Relaxed surfaces of WY6O12 (R-3)

Miller indices refer to the conventional cell with roughly a = 9.7 Å, c = 9.3 Å. A slab's termination, or an adsorbate's site, needn't be the most stable one. Unless it was free, the lattice is the bulk crystal's, which may come from another functional.

A (0001) slab (48 O, 4 W and 24 Y atoms), relaxed in r2SCAN+rVV10:
76
Lattice="9.7347 0 0 4.8673 8.4305 0 0 0 26.6868" pbc="T T F"
O 8.111 0.383 7.755
O 1.143 1.215 7.755
O 5.348 6.833 7.755
O 8.521 4.081 8.08
O 11.674 5.339 8.08
O 9.009 7.441 8.08
Y 10.554 3.493 8.545
Y 7.483 5.975 8.545
Y 11.167 7.393 8.545
W 0 0 8.586
Y 3.355 0.906 8.958
Y 7.273 2.453 8.958
Y 3.974 5.072 8.958
O 5.642 0.994 9.254
O 2.907 3.048 9.254
O 6.053 4.389 9.254
O 9.254 1.593 9.778
O 13.462 7.218 9.778
O 6.487 8.05 9.778
O 10.308 4.091 10.756
O 8.124 5.888 10.756
O 10.772 6.881 10.756
O 3.63 1.162 11.16
O 6.914 2.563 11.16
O 4.058 4.706 11.16
Y 5.719 0.69 11.553
Y 2.605 3.133 11.553
Y 6.278 4.608 11.553
W 9.735 5.62 11.836
Y 8.937 2.14 11.993
Y 13.147 6.67 11.993
Y 7.119 8.051 11.993
O 7.713 0.296 12.419
O 1.267 1.603 12.419
O 5.622 6.531 12.419
O 8.679 4.399 12.858
O 11.32 5.317 12.858
O 9.204 7.145 12.858
O 5.398 1.285 13.829
O 3.282 3.113 13.829
O 5.923 4.032 13.829
O 8.98 1.899 14.267
O 13.335 6.828 14.267
O 6.889 8.134 14.267
Y 7.483 0.379 14.694
Y 1.455 1.761 14.694
Y 5.665 6.291 14.694
W 4.867 2.81 14.851
Y 8.324 3.823 15.134
Y 11.997 5.298 15.134
Y 8.883 7.741 15.134
O 10.544 3.725 15.527
O 7.688 5.867 15.527
O 10.972 7.269 15.527
O 3.83 1.549 15.931
O 6.478 2.542 15.931
O 4.294 4.339 15.931
O 8.115 0.381 16.909
O 1.14 1.213 16.909
O 5.348 6.837 16.909
O 8.549 4.041 17.433
O 11.695 5.383 17.433
O 8.96 7.437 17.433
Y 10.628 3.359 17.729
Y 7.329 5.978 17.729
Y 11.247 7.525 17.729
W 0 0 18.101
Y 3.435 1.038 18.142
Y 7.119 2.456 18.142
Y 4.048 4.937 18.142
O 5.593 0.989 18.607
O 2.928 3.092 18.607
O 6.081 4.349 18.607
O 9.254 1.597 18.931
O 13.459 7.216 18.931
O 6.491 8.048 18.931

A (3-1-21) slab (48 O, 4 W and 24 Y atoms), relaxed in r2SCAN+rVV10:
76
Lattice="6.4182 0 0 -2.8929 13.1469 0 0 0 26.6144" pbc="T T F"
O 2.566 11.07 7.69
O -0.767 9.376 7.848
O 2.254 7.219 7.935
O -0.803 12.85 8.065
O -0.513 5.283 8.31
O 1.833 3.913 8.418
Y 3.448 9.139 8.421
Y 0.53 11.091 8.451
Y 3.512 5.647 8.661
Y 2.955 1.52 8.838
Y 0.228 7.679 8.794
Y 3.622 12.581 8.859
O 0.486 1.832 9.033
W 0.102 3.681 9.04
O 4.623 3.21 9.107
O 1.549 13.086 9.412
O 4.463 7.455 9.514
O 1.427 9.398 9.662
O -2.225 10.684 10.037
O 0.251 3.98 10.809
O 3.185 5.417 10.776
O 2.971 1.66 10.97
O 0.239 7.22 11.051
O -2.487 12.969 11.316
O -0.102 11.561 11.503
Y 4.128 3.577 11.557
Y 1.585 13.118 11.636
Y 4.506 7.133 11.69
Y 1.075 9.174 11.816
W -1.877 11.122 11.821
Y 1.044 1.96 11.958
Y 1.329 5.669 12.113
O -1.37 9.356 12.252
O 2.595 10.893 12.259
O 5.311 1.989 12.486
O 2.52 7.524 12.545
O 2.287 3.698 12.769
O -1.145 5.205 12.859
O -1.748 11.546 13.755
O 1.238 13.053 13.845
O 1.107 1.615 14.128
O 1.005 9.227 14.07
O 0.93 5.858 14.355
O -1.523 7.395 14.363
Y 2.196 11.082 14.502
Y 5.374 1.644 14.656
W -1.016 5.629 14.793
Y 2.45 7.577 14.798
Y -0.981 9.617 14.925
Y 1.94 3.633 14.978
Y 2.291 0.027 15.057
O 3.628 5.19 15.111
O -0.406 3.782 15.299
O 3.447 1.944 15.645
O 3.286 9.531 15.564
O 0.34 11.334 15.839
O 3.274 12.771 15.805
O -0.668 6.067 16.577
O 2.098 7.353 16.953
O -0.938 9.296 17.101
O 1.976 3.664 17.202
O 1.795 0.394 17.508
O 5.932 1.772 17.581
W 3.423 13.07 17.575
Y 3.463 2.084 17.777
Y -0.096 4.17 17.755
Y 3.297 9.072 17.82
Y 0.013 11.103 17.954
Y 2.995 5.659 18.163
Y 0.077 7.612 18.193
O 1.692 12.838 18.196
O -2.38 11.468 18.304
O 4.328 3.901 18.55
O 1.271 9.532 18.68
O 4.293 7.375 18.766
O 0.959 5.681 18.925
